Relaxed structures: Im-3m Nb(100) on P4/mmm MnIr(110)

5 cells of Nb(100) on 4 of MnIr(110), with [012] along [001]; the film is strained by +4.8% and −2.3% in the plane and −1.2% along its normal. The learned potential PET-MAD placed the film on the substrate, for up to three pairs of terminations. DFT then relaxed up to 6 Å on each side of the interface, with the rest of the substrate held and the rest of the film rigid, and the same atoms of each slab alone.

The interface (Ir24Mn24Nb35), relaxed in r2SCAN+rVV10:
83
Lattice="7.1964 0 0 0 7.7169 0 0 0 34.56" pbc="T T F"
Ir 1.799 0 6.599
Ir 5.397 0 6.599
Mn 0 1.929 6.599
Mn 3.598 1.929 6.599
Ir 1.799 3.859 6.599
Ir 5.397 3.859 6.599
Mn 0 5.788 6.599
Mn 3.598 5.788 6.599
Mn 0 0 8.528
Mn 3.598 0 8.528
Ir 1.799 1.929 8.528
Ir 5.397 1.929 8.528
Mn 0 3.859 8.528
Mn 3.598 3.859 8.528
Ir 1.799 5.788 8.528
Ir 5.397 5.788 8.528
Ir 1.799 0 10.457
Ir 5.397 0 10.457
Mn 0 1.929 10.457
Mn 3.598 1.929 10.457
Ir 1.799 3.859 10.457
Ir 5.397 3.859 10.457
Mn 0 5.788 10.457
Mn 3.598 5.788 10.457
Mn 3.599 0.001 12.388
Ir 1.796 1.928 12.383
Ir 5.403 1.928 12.391
Mn 3.592 3.858 12.386
Mn 7.195 3.866 12.383
Ir 1.801 5.787 12.392
Ir 5.395 5.788 12.376
Mn 0.008 7.706 12.39
Mn 0.061 1.932 14.286
Mn 3.55 1.919 14.274
Ir 5.391 3.909 14.319
Mn 0.046 5.79 14.35
Mn 3.554 5.784 14.332
Ir 5.415 7.67 14.323
Ir 1.783 3.894 14.366
Ir 1.813 7.672 14.38
Ir 5.395 1.937 15.998
Mn 3.572 3.784 16.23
Ir 5.386 5.785 16.242
Mn 0.014 0.094 16.282
Ir 1.817 1.92 16.275
Mn 7.108 3.877 16.291
Mn 3.68 7.687 16.287
Ir 1.805 5.782 16.682
Nb 2.224 0.364 18.389
Nb 5.185 1.931 18.374
Nb 1.362 3.429 18.356
Nb 3.928 5.254 18.362
Nb 6.85 6.228 18.353
Nb 6.137 4.142 19.947
Nb 0.278 1.056 19.956
Nb 1.791 5.741 20.041
Nb 4.626 7.295 19.97
Nb 3.206 2.693 20.053
Nb 2.497 0.294 21.619
Nb 5.407 1.838 21.576
Nb 1.078 3.378 21.598
Nb 3.97 4.962 21.619
Nb 6.838 6.44 21.605
Nb 0.383 1.042 23.227
Nb 3.262 2.585 23.227
Nb 6.141 4.129 23.227
Nb 1.823 5.672 23.227
Nb 4.701 7.216 23.227
Nb 2.544 0.271 24.87
Nb 5.423 1.814 24.87
Nb 1.105 3.358 24.87
Nb 3.983 4.901 24.87
Nb 6.862 6.444 24.87
Nb 0.383 1.04 26.518
Nb 3.261 2.584 26.518
Nb 6.14 4.127 26.518
Nb 1.822 5.671 26.518
Nb 4.701 7.214 26.518
Nb 2.54 0.265 27.961
Nb 5.419 1.808 27.961
Nb 1.101 3.351 27.961
Nb 3.979 4.895 27.961
Nb 6.858 6.438 27.961

The strained slab of Im-3m Nb(100) alone (Nb35), relaxed in r2SCAN+rVV10:
35
Lattice="7.1964 0 0 0 7.7169 0 0 0 23.04" pbc="T T F"
Nb 2.168 0.382 6.827
Nb 5.047 1.926 6.827
Nb 0.729 3.469 6.827
Nb 3.608 5.012 6.827
Nb 6.486 6.556 6.827
Nb 0.009 1.155 8.244
Nb 2.888 2.699 8.244
Nb 5.766 4.242 8.244
Nb 1.449 5.786 8.244
Nb 4.327 7.329 8.244
Nb 2.169 0.385 9.868
Nb 5.047 1.928 9.868
Nb 0.729 3.472 9.868
Nb 3.608 5.015 9.868
Nb 6.486 6.558 9.868
Nb 0.012 1.157 11.517
Nb 2.891 2.701 11.517
Nb 5.769 4.244 11.517
Nb 1.451 5.787 11.517
Nb 4.33 7.331 11.517
Nb 2.173 0.386 13.16
Nb 5.051 1.93 13.16
Nb 0.733 3.473 13.16
Nb 3.612 5.016 13.16
Nb 6.49 6.56 13.16
Nb 0.012 1.156 14.808
Nb 2.89 2.699 14.808
Nb 5.769 4.243 14.808
Nb 1.451 5.786 14.808
Nb 4.329 7.33 14.808
Nb 2.169 0.38 16.251
Nb 5.047 1.923 16.251
Nb 0.729 3.467 16.251
Nb 3.608 5.01 16.251
Nb 6.486 6.554 16.251
